Relaxed surfaces of Po2Te3 (C2/m)

Miller indices refer to the conventional cell with roughly a = 14.3 Å, b = 4.4 Å, c = 11.0 Å, beta = 104.2°. A slab's termination, or an adsorbate's site, needn't be the most stable one. Unless it was free, the lattice is the bulk crystal's, which may come from another functional.

A (112) slab (16 Po and 24 Te atoms), relaxed in r2SCAN+rVV10:
40
Lattice="7.525 0 0 0.0032 14.1296 0 0 0 23.9883" pbc="T T F"
Te 6.584 9.091 6.894
Po 1.926 8.019 7.056
Te 3.257 10.634 7.103
Po 2.097 0.765 7.172
Po 6.592 2.071 7.159
Te 0.732 12.19 7.2
Te 3.809 3.442 7.274
Te 0.625 4.969 7.338
Po 5.076 6.675 7.294
Te 5.411 13.496 7.259
Po 0.725 4.968 10.262
Te 2.324 0.705 10.443
Po 3.73 3.613 10.433
Te 5.152 6.503 10.393
Po 5.226 13.342 10.439
Te 6.693 2.169 10.518
Te 1.986 7.899 10.499
Te 6.856 9.145 10.494
Te 3.819 10.545 10.468
Po 0.689 12.021 10.468
Po 2.302 0.787 13.549
Po 6.839 2.109 13.521
Te 3.709 3.585 13.52
Te 0.672 4.984 13.494
Te 5.542 6.231 13.49
Te 0.835 11.96 13.47
Te 5.204 13.425 13.545
Te 2.376 7.627 13.596
Po 3.798 10.517 13.555
Po 6.803 9.162 13.727
Te 2.117 0.634 16.729
Po 2.452 7.454 16.694
Te 6.903 9.161 16.651
Te 3.719 10.688 16.715
Te 6.797 1.94 16.788
Po 0.936 12.059 16.829
Po 5.431 13.364 16.816
Te 4.272 3.496 16.885
Po 5.602 6.111 16.932
Te 0.944 5.038 17.094
